Relaxed point defects in Cd2SnSiP4 (I-4)

Each is one defect in a periodic cell, named by the atoms that it adds and removes. Nearby atoms may have rearranged, and its site needn't be the most stable one. Unless it was free, the lattice is the bulk crystal's, which may come from another functional.

One interstitial Si atom (Cd12P24Si7Sn6, charge +4), loosely relaxed in r2SCAN+rVV10:
49
Lattice="2.8955 -8.6865 -5.5034 2.8955 8.6865 -5.5034 8.6865 -2.8955 5.5034" pbc="T T T"
Cd 6.104 -2.924 -8.32
P 4.216 -4.503 -7.124
P 7.385 -1.241 -6.985
P 4.236 1.315 -7.008
Cd 8.743 -2.854 -5.573
Sn 5.79 0.03 -5.542
Cd 8.665 2.851 -5.512
Sn 5.848 -5.751 -5.404
Cd 2.953 -2.894 -5.247
P 4.555 4.151 -4.154
P 7.089 -4.068 -4.089
P 10.295 -1.53 -4.099
P 4.489 -7.323 -3.999
P 12.755 -4.372 -3.959
P 4.551 -1.493 -3.997
P 7.082 1.538 -4.04
Si 5.813 -8.68 -2.787
Cd 8.412 -5.742 -2.771
Si 11.577 -2.775 -2.804
Cd 8.681 -0.016 -2.818
Si 5.789 2.872 -2.812
Cd 2.913 -5.749 -2.718
Si 5.807 -2.847 -2.715
Cd 2.887 -0.034 -2.695
Si 11.589 -5.809 -2.628
P 10.289 -4.214 -1.594
P 10.307 1.512 -1.555
P 10.27 -10.073 -1.451
P 7.114 -7.428 -1.461
P 4.526 -4.195 -1.488
P 1.353 -1.677 -1.464
P 4.406 1.675 -1.489
P 7.075 4.204 -1.549
P 7.186 -1.582 -1.443
Sn 8.699 2.862 -0.285
Sn 8.728 -8.692 -0.052
Cd 5.656 -0.015 -0.095
Sn 2.976 -2.919 -0.028
Cd 0.175 -0.009 -0.049
Cd 11.563 -0.043 -0.017
Sn 8.591 -2.96 0.093
P 10.03 -1.423 1.436
P 9.983 -7.159 1.457
P 7.363 -4.555 1.494
P 4.216 -1.333 1.484
P 7.534 1.416 1.56
Si 8.716 -5.827 2.733
Cd 5.807 -2.91 2.719
Si 8.709 -0.186 2.722

One interstitial Si atom (Cd12P24Si7Sn6, charge +3, atomic moments summing to 0.5 μB), relaxed in r2SCAN+rVV10:
49
Lattice="2.8955 -8.6865 -5.5034 2.8955 8.6865 -5.5034 8.6865 -2.8955 5.5034" pbc="T T T"
Cd 5.79 -2.896 -8.277
Si 8.549 -0.002 -8.291
Cd 5.795 2.862 -8.229
P 4.246 -4.474 -6.963
P 7.31 -1.291 -6.983
P 4.216 1.305 -6.965
Sn 5.792 -5.798 -5.528
Cd 2.93 -2.919 -5.468
Cd 8.655 -2.853 -5.523
Sn 5.765 0.007 -5.506
Cd 2.934 2.938 -5.507
Sn 11.552 -0.003 -5.231
P 4.432 -7.355 -4.1
P 7.059 -4.208 -4.081
P 7.113 1.561 -4.071
P 12.806 -4.254 -3.992
P 4.506 -1.563 -4.023
P 4.531 4.265 -4.039
P 10.212 -1.621 -3.945
Si 8.674 -8.691 -2.823
Si 5.795 -2.899 -2.786
Cd 2.904 -0.01 -2.786
Si 5.806 2.89 -2.817
Cd 8.687 5.558 -2.755
Cd 8.705 -5.542 -2.741
Si 11.57 -2.894 -2.701
Cd 8.656 0.031 -2.727
Si 11.595 2.89 -2.698
P 10.156 -9.887 -1.509
P 7.188 -7.488 -1.542
P 4.507 -4.222 -1.515
P 7.159 -1.658 -1.5
P 1.352 -1.573 -1.467
P 4.435 1.642 -1.548
P 10.237 1.599 -1.458
P 7.038 4.176 -1.451
P 10.307 -4.177 -1.382
Cd 5.783 -0.001 -0.277
Sn 2.924 -2.952 -0.077
Cd 5.812 -5.726 0.039
Sn 8.731 -2.856 0.024
Sn 8.66 2.932 -0.046
Cd 11.528 5.668 0.044
P 7.478 -4.482 1.456
P 4.222 -1.272 1.52
P 10.035 -1.296 1.471
P 7.341 1.273 1.544
P 10.024 -7.081 1.551
Si 8.791 0.003 2.758

One interstitial Sn atom (Cd12P24Si6Sn7, charge +4), loosely relaxed in r2SCAN+rVV10:
49
Lattice="2.8955 -8.6865 -5.5034 2.8955 8.6865 -5.5034 8.6865 -2.8955 5.5034" pbc="T T T"
Cd 5.787 -2.903 -8.288
Cd 5.751 2.857 -8.273
Si 8.471 -0.038 -8.249
P 4.199 1.336 -6.963
P 4.319 -4.443 -6.884
P 7.238 -1.307 -6.942
Sn 5.749 5.628 -5.694
Sn 5.824 -5.804 -5.463
Cd 8.615 -2.836 -5.495
Sn 5.724 0.032 -5.49
Cd 2.974 -2.905 -5.418
Cd 2.9 8.487 -5.413
Sn 11.561 -0.021 -5.244
P 4.421 -7.357 -4.086
P 7.106 1.566 -4.073
P 4.504 4.253 -4.053
P 12.799 -4.264 -3.984
P 7.096 -4.229 -4.024
P 10.223 -1.631 -3.963
P 4.527 -1.547 -3.974
Sn 8.688 -8.729 -3.019
Si 5.815 -2.903 -2.77
Cd 8.659 0.021 -2.762
Si 5.8 2.898 -2.832
Cd 8.621 5.516 -2.801
Cd 8.788 -5.492 -2.692
Si 11.575 -2.882 -2.693
Cd 2.909 -0.015 -2.746
Si 11.568 2.888 -2.734
P 4.505 -4.262 -1.572
P 7.113 -7.504 -1.503
P 7.205 -1.685 -1.491
P 1.33 -1.597 -1.507
P 10.23 1.596 -1.493
P 4.422 1.672 -1.544
P 10.264 -9.91 -1.441
P 6.988 4.201 -1.444
P 10.36 -4.146 -1.317
Cd 5.815 0.015 -0.426
Sn 8.702 3.002 -0.14
Cd 11.566 0.041 0.002
Cd 5.774 -5.686 0.053
Sn 8.764 -2.841 0.065
P 7.462 -4.467 1.438
P 9.998 -7.065 1.509
P 4.003 -1.393 1.459
P 10.049 -1.291 1.526
P 7.551 1.436 1.58
Si 8.878 0.047 2.842

One interstitial Sn atom (Cd12P24Si6Sn7, charge +2), loosely relaxed in r2SCAN+rVV10:
49
Lattice="2.8955 -8.6865 -5.5034 2.8955 8.6865 -5.5034 8.6865 -2.8955 5.5034" pbc="T T T"
Cd 5.764 -0.039 -10.941
Cd 7.223 -2.719 -8.214
P 4.229 1.33 -7.024
P 3.968 -4.648 -6.795
P 7.596 -0.954 -6.668
Sn 5.791 -5.801 -5.498
Sn 5.65 0.039 -5.455
Sn 11.524 0.023 -5.502
Cd 8.649 2.873 -5.515
Cd 8.717 -2.89 -5.34
P 4.591 4.029 -4.243
P 4.472 -7.337 -4.033
P 7.051 -4.214 -4.032
P 12.763 -4.203 -3.997
P 4.439 -1.577 -4.014
P 10.278 -1.51 -3.969
P 7.053 1.549 -4.044
Cd 2.88 -5.739 -2.81
Cd 8.742 -5.71 -2.773
Si 5.769 -2.886 -2.767
Cd 8.593 -0.025 -2.76
Si 5.775 2.807 -2.758
Si 11.498 2.886 -2.799
Cd 8.588 5.769 -2.818
Si 5.842 -8.526 -2.735
Si 11.532 -2.849 -2.718
Cd 2.823 -0.02 -2.74
P 7.203 -7.269 -1.502
P 4.47 -4.207 -1.517
P 10.216 -4.121 -1.452
P 1.225 -1.609 -1.491
P 7.051 -1.589 -1.459
P 4.408 1.575 -1.488
P 10.127 1.643 -1.55
P 6.95 4.253 -1.535
P 10.093 -10.114 -1.413
Sn 2.906 -2.858 -0.158
Cd 11.368 -0.125 -0.2
Sn 8.53 2.988 -0.114
Cd 11.483 -5.706 0.037
Sn 8.597 -2.895 -0.001
Cd 5.743 0.004 0.028
P 9.923 -7.105 1.465
P 7.317 -4.466 1.456
P 9.889 -1.358 1.513
P 4.084 -1.314 1.485
P 7.369 1.327 1.491
Sn 10.512 1.915 1.898
Si 8.5 -0.151 2.829

One interstitial Sn atom (Cd12P24Si6Sn7, charge +3, atomic moments summing to 0.5 μB), loosely relaxed in r2SCAN+rVV10:
49
Lattice="2.8955 -8.6865 -5.5034 2.8955 8.6865 -5.5034 8.6865 -2.8955 5.5034" pbc="T T T"
Cd 5.797 -0.018 -10.962
Cd 7.332 -2.723 -8.179
P 4.202 1.336 -6.994
P 3.995 -4.648 -6.864
P 7.583 -0.919 -6.655
Sn 5.792 -5.809 -5.496
Sn 11.532 0.03 -5.497
Cd 8.646 2.873 -5.494
Sn 5.631 0.045 -5.425
Cd 8.696 -2.873 -5.32
P 4.548 4.041 -4.252
P 12.735 -4.199 -4.093
P 4.455 -7.318 -4.018
P 7.047 -4.226 -4.033
P 4.44 -1.605 -4.014
P 10.311 -1.539 -3.972
P 7.044 1.558 -4.021
Cd 2.869 -5.741 -2.766
Cd 8.736 -5.733 -2.792
Si 5.767 -2.905 -2.758
Cd 2.837 -0.043 -2.75
Cd 8.602 -0.049 -2.763
Si 5.738 2.803 -2.753
Si 11.515 2.895 -2.809
Cd 8.607 5.784 -2.811
Si 5.84 -8.501 -2.728
Si 11.532 -2.876 -2.686
P 6.916 4.281 -1.56
P 7.206 -7.259 -1.485
P 4.468 -4.213 -1.492
P 10.214 -4.163 -1.457
P 1.227 -1.604 -1.496
P 7.056 -1.601 -1.466
P 4.394 1.558 -1.484
P 10.122 1.657 -1.547
P 10.111 -10.089 -1.415
Sn 2.907 -2.836 -0.163
Cd 11.317 -0.117 -0.161
Sn 8.474 2.976 -0.164
Cd 11.496 -5.731 0.03
Sn 8.599 -2.92 -0.016
Cd 5.743 -0.014 0.016
P 9.942 -7.116 1.474
P 7.318 -4.464 1.464
P 9.89 -1.392 1.514
P 4.081 -1.307 1.505
P 7.381 1.319 1.464
Sn 10.566 2.025 1.917
Si 8.507 -0.157 2.788

One interstitial Sn atom (Cd12P24Si6Sn7, charge +1, atomic moments summing to 0.5 μB), relaxed in r2SCAN+rVV10:
49
Lattice="2.8955 -8.6865 -5.5034 2.8955 8.6865 -5.5034 8.6865 -2.8955 5.5034" pbc="T T T"
Cd 7.253 -2.852 -8.061
P 4.166 1.389 -6.949
P 3.789 -4.702 -6.722
P 7.695 -0.949 -6.654
Cd 8.646 2.866 -5.553
Sn 5.739 -5.792 -5.549
Sn 5.688 0.031 -5.526
Sn 11.522 0.022 -5.534
Cd 8.788 -2.958 -5.363
Cd 14.431 -2.974 -5.429
P 4.755 4.027 -4.291
P 7.039 -4.217 -4.098
P 4.459 -1.557 -4.053
P 7.11 1.485 -4.071
P 4.471 -7.358 -4.049
P 12.689 -4.147 -3.968
P 10.257 -1.489 -3.989
Sn 1.882 5.042 -3.295
Si 5.862 -8.551 -2.777
Cd 2.856 -5.774 -2.802
Cd 8.731 -5.695 -2.81
Si 5.779 -2.887 -2.817
Cd 2.803 -0.031 -2.769
Si 5.845 2.787 -2.82
Si 11.485 2.874 -2.787
Cd 8.564 5.736 -2.821
Si 11.503 -2.779 -2.691
Cd 8.618 -0.032 -2.747
P 4.484 -4.205 -1.575
P 4.379 1.616 -1.569
P 7.212 -7.267 -1.544
P 10.176 -4.09 -1.468
P 1.236 -1.627 -1.488
P 7.035 -1.589 -1.482
P 10.147 1.622 -1.521
P 7.014 4.17 -1.529
P 10.073 -10.153 -1.431
Sn 2.958 -2.861 -0.168
Cd 5.697 0.04 -0.053
Sn 8.564 -2.882 0.005
Cd 11.4 0.044 0.02
Sn 8.578 2.91 -0.034
Cd 11.425 -5.646 0.066
P 7.306 -4.485 1.448
P 4.134 -1.308 1.443
P 9.907 -7.113 1.469
P 9.863 -1.356 1.504
P 7.303 1.299 1.468
Si 8.451 -0.161 2.792

Cd in place of one P atom (Cd13P23Si6Sn6, charge -1), loosely relaxed in r2SCAN+rVV10:
48
Lattice="2.8955 -8.6865 -5.5034 2.8955 8.6865 -5.5034 8.6865 -2.8955 5.5034" pbc="T T T"
Cd 5.732 -2.952 -8.32
Si 8.664 -0.075 -8.286
Cd 5.751 2.894 -8.139
P 7.288 -1.356 -7.089
P 4.158 -4.484 -6.968
P 4.14 1.226 -7.004
Sn 5.786 -0.01 -5.554
Cd 8.518 -2.797 -5.451
Cd 2.952 2.886 -5.503
Sn 5.81 5.728 -5.481
Sn 5.646 -5.788 -5.421
P 12.871 -4.242 -4.053
P 4.457 -1.631 -4.058
P 10.326 -1.629 -4.122
P 7.008 -4.229 -4.006
P 4.493 4.211 -4.004
P 4.421 -7.388 -3.944
Cd 7.155 1.605 -3.907
Cd 8.7 -5.779 -2.846
Si 11.561 -2.926 -2.808
Cd 2.967 0.02 -2.773
Cd 9.045 0.03 -2.783
Si 5.739 -2.907 -2.734
Cd 8.64 5.761 -2.739
Si 5.701 2.981 -2.532
P 7.222 -7.49 -1.618
P 7.138 -1.488 -1.61
P 10.297 -10.03 -1.506
P 10.202 -4.174 -1.513
P 1.413 -1.611 -1.486
P 4.344 1.677 -1.355
P 10.344 1.705 -1.403
P 4.551 -4.282 -1.35
P 7.038 4.327 -1.324
Sn 8.731 -8.727 -0.05
Sn 8.679 -2.795 -0.061
Cd 5.772 0.013 -0.05
Cd 6.1 -5.96 0.015
Cd 11.498 -5.782 -0.006
Cd 0.039 -0.047 -0.009
Sn 8.652 2.937 -0.022
P 4.2 -1.345 1.43
P 7.411 1.309 1.422
P 9.964 -7.145 1.489
P 7.45 -4.387 1.459
P 10.012 -1.305 1.462
Si 8.73 -5.74 2.735
Si 8.691 -0.009 2.726

Cd in place of one P atom (Cd13P23Si6Sn6, charge -3), relaxed in r2SCAN+rVV10:
48
Lattice="2.8955 -8.6865 -5.5034 2.8955 8.6865 -5.5034 8.6865 -2.8955 5.5034" pbc="T T T"
Cd 5.699 -2.899 -8.264
Si 8.701 -0.081 -8.293
Cd 5.789 2.871 -8.137
P 7.321 -1.333 -7.072
P 4.108 -4.458 -6.96
P 4.206 1.185 -7.012
Sn 5.648 -5.765 -5.451
Sn 5.909 0.064 -5.484
Cd 3.03 2.812 -5.464
Sn 5.828 5.713 -5.471
Cd 8.536 -2.802 -5.435
P 12.875 -4.249 -4.087
P 4.43 -1.553 -4.133
P 10.333 -1.649 -4.094
P 4.456 -7.412 -3.973
P 6.973 -4.183 -4.005
P 4.449 4.291 -3.96
Cd 7.246 1.633 -3.84
Cd 8.666 -5.753 -2.852
Si 11.584 -2.935 -2.817
Si 5.699 -2.813 -2.782
Cd 8.924 -0.057 -2.794
Cd 2.942 0.038 -2.782
Si 11.61 2.844 -2.695
Cd 8.672 5.713 -2.748
Si 5.731 3.028 -2.615
P 7.195 -7.456 -1.596
P 7.137 -1.497 -1.592
P 10.289 -10.018 -1.506
P 10.191 -4.158 -1.548
P 1.418 -1.646 -1.481
P 4.558 -4.224 -1.421
P 10.355 1.561 -1.361
P 4.361 1.73 -1.407
P 7.053 4.313 -1.316
Cd 5.773 0.053 -0.106
Sn 8.698 -8.728 -0.034
Cd 5.977 -5.871 -0.012
Cd 11.439 -5.737 0.006
Sn 8.607 -2.878 -0.022
Cd 0.052 -0.054 -0.032
Sn 8.676 2.882 -0.047
P 4.247 -1.348 1.42
P 9.983 -1.314 1.448
P 7.393 1.314 1.433
P 9.975 -7.177 1.499
P 7.474 -4.508 1.526
Si 8.687 -0.007 2.712

Cd in place of one P atom (Cd13P23Si6Sn6, charge -2, atomic moments summing to 0.4 μB), loosely relaxed in r2SCAN+rVV10:
48
Lattice="2.8955 -8.6865 -5.5034 2.8955 8.6865 -5.5034 8.6865 -2.8955 5.5034" pbc="T T T"
Cd 5.708 -2.92 -8.295
Si 8.686 -0.076 -8.286
Cd 5.774 2.888 -8.13
P 7.306 -1.348 -7.085
P 4.139 -4.479 -6.964
P 4.168 1.208 -7.012
Sn 5.836 0.019 -5.534
Cd 2.986 2.847 -5.484
Sn 5.823 5.718 -5.476
Sn 5.652 -5.783 -5.435
Cd 8.53 -2.797 -5.442
P 12.864 -4.244 -4.072
P 4.446 -1.599 -4.098
P 10.326 -1.632 -4.104
P 4.439 -7.396 -3.952
P 6.991 -4.208 -4.007
P 4.457 4.262 -3.982
Cd 7.169 1.605 -3.884
Cd 8.682 -5.767 -2.846
Si 5.721 -2.863 -2.752
Si 11.567 -2.927 -2.813
Cd 2.963 0.03 -2.78
Cd 8.975 0.019 -2.814
Cd 8.656 5.738 -2.743
Si 5.712 3.014 -2.585
P 7.209 -7.471 -1.598
P 7.148 -1.496 -1.604
P 10.295 -10.027 -1.503
P 10.198 -4.169 -1.527
P 1.425 -1.622 -1.482
P 4.564 -4.258 -1.377
P 10.354 1.635 -1.383
P 4.361 1.706 -1.384
P 7.043 4.32 -1.322
Cd 5.779 0.027 -0.082
Sn 8.718 -8.73 -0.039
Cd 6.037 -5.932 0.027
Cd 11.472 -5.77 -0.003
Sn 8.643 -2.835 -0.045
Cd 0.048 -0.052 -0.015
Sn 8.665 2.909 -0.041
P 4.224 -1.344 1.425
P 7.404 1.313 1.427
P 9.97 -7.161 1.499
P 7.467 -4.443 1.496
P 9.997 -1.314 1.455
Si 8.689 -0.011 2.72
Si 8.727 -5.785 2.776

Cd in place of one Si atom (Cd13P24Si5Sn6, charge -2), relaxed in r2SCAN+rVV10:
48
Lattice="2.8955 -8.6865 -5.5034 2.8955 8.6865 -5.5034 8.6865 -2.8955 5.5034" pbc="T T T"
Cd 5.801 -0.009 -10.981
Cd 5.841 -2.938 -8.278
Si 8.691 -0.056 -8.251
Cd 5.735 2.911 -8.178
P 4.251 -4.505 -6.953
P 7.407 -1.379 -6.984
P 4.216 1.255 -6.926
Cd 2.91 -2.886 -5.505
Sn 5.87 -0.046 -5.547
Sn 5.739 -5.875 -5.443
Cd 8.729 -2.88 -5.398
P 7.217 1.45 -4.197
P 4.369 4.307 -4.219
P 7.042 -4.232 -4.025
P 4.509 -1.545 -4.043
P 10.345 -1.536 -3.967
P 4.439 -7.38 -3.917
P 12.938 -4.224 -3.944
Cd 8.721 -5.78 -2.814
Si 5.764 -2.895 -2.759
Cd 2.88 0.027 -2.768
Cd 8.645 -0.029 -2.8
Si 11.616 -2.898 -2.739
Cd 5.799 2.892 -2.734
Cd 8.735 5.784 -2.691
P 1.27 -1.553 -1.567
P 10.174 1.637 -1.552
P 10.304 -9.958 -1.469
P 7.177 -7.425 -1.546
P 10.253 -4.178 -1.482
P 4.432 -4.15 -1.468
P 7.093 -1.598 -1.472
P 4.324 1.461 -1.312
P 7.253 4.328 -1.304
Cd 5.812 -5.824 -0.1
Sn 2.798 -2.849 -0.052
Cd 11.517 0.051 -0.104
Sn 8.7 -8.689 -0.01
Sn 8.678 -2.875 -0.016
Sn 8.747 2.966 0.03
Cd 5.759 -0.037 0.079
P 7.368 -4.461 1.411
P 9.982 -1.293 1.437
P 7.445 1.332 1.447
P 9.974 -7.101 1.466
P 4.163 -1.404 1.5
Si 8.638 -5.782 2.71
Si 8.716 0.024 2.749

Cd in place of one Si atom (Cd13P24Si5Sn6, charge -1, atomic moments summing to 0.6 μB), relaxed in r2SCAN+rVV10:
48
Lattice="2.8955 -8.6865 -5.5034 2.8955 8.6865 -5.5034 8.6865 -2.8955 5.5034" pbc="T T T"
Cd 5.798 -0.007 -10.978
Cd 5.852 -2.959 -8.258
Si 8.685 -0.054 -8.245
Cd 5.736 2.915 -8.19
P 7.406 -1.383 -6.974
P 4.256 -4.506 -6.947
P 4.214 1.264 -6.94
Sn 5.849 -0.048 -5.552
Cd 2.912 -2.885 -5.503
Sn 5.733 -5.873 -5.424
Cd 8.723 -2.893 -5.4
P 4.374 4.288 -4.262
P 7.202 1.491 -4.223
P 7.052 -4.239 -4.022
P 4.506 -1.541 -4.041
P 10.339 -1.544 -3.979
P 4.433 -7.385 -3.915
P 12.948 -4.227 -3.937
Cd 8.72 -5.787 -2.804
Si 5.775 -2.888 -2.769
Cd 2.87 0.015 -2.763
Cd 8.634 -0.017 -2.793
Si 11.611 -2.904 -2.733
Cd 5.789 2.902 -2.687
P 1.266 -1.556 -1.553
P 10.306 -9.958 -1.463
P 7.176 -7.43 -1.541
P 4.443 -4.15 -1.489
P 10.253 -4.185 -1.482
P 7.095 -1.588 -1.476
P 10.165 1.644 -1.548
P 4.305 1.463 -1.314
P 7.281 4.34 -1.319
Cd 5.827 -5.804 -0.119
Sn 2.832 -2.842 -0.068
Cd 11.489 0.014 -0.111
Sn 8.703 -8.69 -0.009
Sn 8.682 -2.877 -0.019
Cd 5.758 -0.039 0.073
Sn 8.746 2.964 0.056
P 7.37 -4.457 1.411
P 9.976 -1.3 1.447
P 7.439 1.325 1.448
P 9.974 -7.103 1.465
P 4.164 -1.397 1.503
Si 8.646 -5.783 2.709
Cd 5.861 -2.885 2.796
Si 8.715 0.025 2.76

Cd in place of one Sn atom (Cd13P24Si6Sn5, charge -2), relaxed in r2SCAN+rVV10:
48
Lattice="2.8955 -8.6865 -5.5034 2.8955 8.6865 -5.5034 8.6865 -2.8955 5.5034" pbc="T T T"
Cd 5.787 -0.006 -10.977
Cd 5.832 -2.866 -8.266
Si 8.7 -0.066 -8.283
Cd 5.752 2.85 -8.238
P 4.226 -4.487 -6.989
P 7.363 -1.268 -7.035
P 4.191 1.277 -6.999
Sn 5.797 -5.789 -5.516
Cd 2.924 -2.876 -5.465
Cd 8.615 -2.847 -5.547
Cd 5.788 -0.004 -5.519
Sn 11.549 0.005 -5.504
Cd 2.921 2.855 -5.526
Sn 5.803 5.756 -5.507
Cd 8.668 2.835 -5.437
P 10.23 -1.561 -4.058
P 4.527 -7.368 -4.037
P 7.072 -4.222 -4.028
P 12.842 -4.201 -4.01
P 4.52 -1.595 -4.011
P 7.068 1.555 -3.997
P 4.511 4.199 -4.031
Cd 8.684 -5.784 -2.751
Si 5.727 -2.929 -2.754
Si 11.552 -2.832 -2.755
Cd 2.944 -0.045 -2.76
Cd 8.664 0.036 -2.752
Si 5.855 2.897 -2.765
Si 11.585 2.887 -2.742
Cd 8.685 5.787 -2.748
P 10.256 -9.97 -1.462
P 7.111 -7.403 -1.499
P 10.261 -4.186 -1.478
P 1.327 -1.61 -1.454
P 7.119 -1.648 -1.492
P 4.477 1.629 -1.492
P 4.467 -4.258 -1.447
P 10.265 1.612 -1.446
P 7.104 4.221 -1.437
Cd 5.822 0.005 -0.057
Sn 8.69 -2.905 -0.002
Sn 8.69 2.923 -0.006
P 4.237 -1.331 1.416
P 9.966 -7.115 1.465
P 7.404 -4.472 1.482
P 9.985 -1.337 1.49
P 7.403 1.327 1.46
Si 8.691 -0.001 2.748

Cd in place of one Sn atom (Cd13P24Si6Sn5, charge -1, atomic moments summing to 0.5 μB), relaxed in r2SCAN+rVV10:
48
Lattice="2.8955 -8.6865 -5.5034 2.8955 8.6865 -5.5034 8.6865 -2.8955 5.5034" pbc="T T T"
Cd 5.789 -0.001 -10.986
Cd 5.804 -2.889 -8.285
Cd 5.78 2.857 -8.265
P 7.334 -1.257 -7.076
P 4.223 -4.484 -6.986
P 4.202 1.277 -7.038
Sn 5.803 -5.778 -5.52
Cd 2.92 -2.882 -5.463
Cd 8.598 -2.818 -5.546
Cd 5.793 0.002 -5.477
Sn 11.559 0.005 -5.512
Cd 2.925 2.837 -5.507
Sn 5.807 5.759 -5.506
Cd 8.679 2.843 -5.447
P 4.533 -7.364 -4.053
P 10.237 -1.549 -4.052
P 7.078 -4.207 -4.033
P 12.848 -4.208 -4.027
P 4.502 -1.589 -4.008
P 7.071 1.582 -3.996
P 4.52 4.188 -4.033
Si 5.813 -8.735 -2.797
Cd 8.678 -5.784 -2.758
Si 5.739 -2.918 -2.752
Si 11.544 -2.867 -2.771
Cd 2.934 -0.044 -2.742
Cd 8.659 0.025 -2.745
Si 5.844 2.901 -2.73
Si 11.589 2.879 -2.731
P 10.26 -9.973 -1.467
P 7.109 -7.4 -1.499
P 4.47 -4.251 -1.456
P 10.256 -4.196 -1.477
P 7.118 -1.64 -1.484
P 4.476 1.622 -1.478
P 1.324 -1.618 -1.445
P 10.256 1.595 -1.447
P 7.108 4.24 -1.429
Sn 8.694 -2.905 0.002
Cd 5.818 0.002 -0.042
Sn 8.676 2.912 0.006
P 4.238 -1.342 1.427
P 9.968 -7.121 1.469
P 7.411 -4.481 1.48
P 9.988 -1.345 1.496
P 7.397 1.322 1.469
Cd 5.805 -2.903 2.753
Si 8.693 -0.001 2.75

Si in place of one Cd atom (Cd11P24Si7Sn6, charge +2), relaxed in r2SCAN+rVV10:
48
Lattice="2.8955 -8.6865 -5.5034 2.8955 8.6865 -5.5034 8.6865 -2.8955 5.5034" pbc="T T T"
Cd 5.827 -2.886 -8.269
Si 8.635 -0.079 -8.267
P 4.221 -4.481 -7.008
P 4.246 1.316 -6.979
P 7.341 -1.325 -6.932
Sn 5.77 -5.794 -5.567
Cd 8.651 -2.964 -5.47
Sn 5.772 0.003 -5.487
Sn 11.538 0.015 -5.462
Cd 2.918 2.904 -5.506
Sn 5.79 5.806 -5.449
P 4.358 -7.478 -4.165
P 13.02 -4.113 -4.162
P 7.021 -4.285 -4.003
P 4.466 -1.569 -4.02
P 10.267 -1.584 -4.038
P 7.085 1.569 -4.037
P 4.503 4.214 -4.017
Cd 2.854 -5.778 -2.789
Cd 8.697 -5.799 -2.764
Si 5.756 -2.904 -2.76
Si 11.637 -2.832 -2.792
Cd 8.655 -0.011 -2.76
Si 5.804 2.881 -2.751
Si 11.503 2.95 -2.751
Cd 2.909 0.017 -2.73
Cd 8.709 5.758 -2.715
P 10.324 -4.2 -1.563
P 7.092 -7.407 -1.531
P 4.398 -4.176 -1.5
P 7.109 -1.628 -1.485
P 4.487 1.589 -1.456
P 10.263 1.578 -1.498
P 7.122 4.172 -1.449
P 10.376 -10.089 -1.331
P 1.208 -1.462 -1.347
Sn 8.736 -2.904 -0.072
Cd 5.766 -5.788 -0.025
Cd 11.58 -5.78 -0.014
Cd 5.842 0.003 0.012
Sn 8.721 2.863 -0.034
Si 11.578 5.788 -0.002
P 7.385 -4.43 1.415
P 10.023 -1.36 1.441
P 9.957 -7.048 1.483
P 4.228 -1.325 1.504
P 7.446 1.308 1.519
Si 8.766 -0.058 2.746

Sn in place of one Cd atom (Cd11P24Si6Sn7, charge +2), loosely relaxed in r2SCAN+rVV10:
48
Lattice="2.8955 -8.6865 -5.5034 2.8955 8.6865 -5.5034 8.6865 -2.8955 5.5034" pbc="T T T"
Cd 5.838 -2.927 -8.237
Si 8.676 -0.06 -8.244
Cd 5.742 2.94 -8.241
P 4.216 -4.492 -6.981
P 7.349 -1.311 -6.955
P 4.242 1.298 -6.981
Sn 5.812 -5.771 -5.555
Cd 8.667 -2.931 -5.484
Sn 5.787 -0.001 -5.494
Sn 11.532 0.03 -5.468
Cd 2.907 2.888 -5.509
Cd 8.672 2.892 -5.514
Sn 5.814 5.774 -5.464
Sn 2.894 8.679 -5.5
P 4.475 -7.356 -4.038
P 7.059 -4.248 -4.013
P 12.896 -4.238 -4.043
P 4.488 -1.575 -4.035
P 10.277 -1.581 -4.039
P 7.09 1.565 -4.036
P 4.501 4.204 -4.034
Cd 8.695 -5.789 -2.761
Si 5.777 -2.897 -2.76
Si 11.59 -2.853 -2.754
Cd 2.941 0.031 -2.773
Cd 8.665 -0.012 -2.76
Si 5.8 2.879 -2.763
Si 11.518 2.904 -2.777
Cd 8.664 5.747 -2.762
P 10.253 -9.991 -1.458
P 7.106 -7.395 -1.508
P 4.444 -4.182 -1.486
P 10.282 -4.194 -1.515
P 1.325 -1.58 -1.472
P 7.112 -1.613 -1.482
P 4.488 1.593 -1.466
P 10.261 1.578 -1.49
P 7.106 4.178 -1.463
Cd 11.583 -5.776 -0.01
Sn 8.705 -2.895 -0.044
Cd 5.823 -0.003 0.002
Sn 8.673 2.845 -0.049
P 7.387 -4.443 1.438
P 9.966 -7.074 1.467
P 10 -1.35 1.455
P 4.209 -1.32 1.479
P 7.413 1.313 1.499
Si 8.745 -0.017 2.726

Sn in place of one Si atom (Cd12P24Si5Sn7, charge -2), loosely relaxed in r2SCAN+rVV10:
48
Lattice="2.8955 -8.6865 -5.5034 2.8955 8.6865 -5.5034 8.6865 -2.8955 5.5034" pbc="T T T"
Cd 5.709 -2.81 -8.276
Si 8.724 0.001 -8.181
P 4.22 1.234 -7.068
P 4.246 -4.523 -7.004
P 7.353 -1.339 -6.974
Sn 5.756 -0.049 -5.554
Cd 2.903 -2.963 -5.47
Sn 5.73 -5.809 -5.427
Cd 8.618 -2.873 -5.375
Sn 11.946 -0.392 -5.185
P 7.156 1.513 -4.215
P 4.317 4.38 -4.216
P 12.849 -4.105 -4.046
P 4.513 -1.605 -4.014
P 4.483 -7.351 -3.911
P 7.091 -4.307 -3.932
P 10.093 -1.571 -3.824
Cd 2.795 -5.723 -2.817
Cd 2.88 -0.009 -2.796
Sn 5.747 2.956 -2.773
Si 5.792 -2.937 -2.717
Si 11.452 -2.923 -2.735
Cd 8.57 0.065 -2.674
Cd 8.687 -5.957 -2.637
P 10.211 1.713 -1.552
P 4.46 -4.226 -1.452
P 10.248 -4.273 -1.427
P 7.071 -1.617 -1.416
P 1.288 -1.492 -1.45
P 7.208 4.384 -1.351
P 7.321 -7.693 -1.335
P 4.356 1.489 -1.325
Cd 11.61 0.04 -0.251
Cd 5.959 -5.912 -0.16
Sn 2.879 -2.827 -0.076
Cd 11.558 -11.416 -0.017
Sn 8.715 -2.888 -0.009
Sn 8.728 2.973 0.011
Cd 5.813 -0.024 0.118
P 10.139 -1.29 1.313
P 7.354 -4.441 1.4
P 7.482 1.353 1.434
P 9.891 -6.985 1.514
P 4.131 -1.325 1.484
Cd 5.802 -2.861 2.643
Si 8.793 -0.048 2.595
Si 8.672 -5.648 2.735
P 7.47 -1.314 3.723
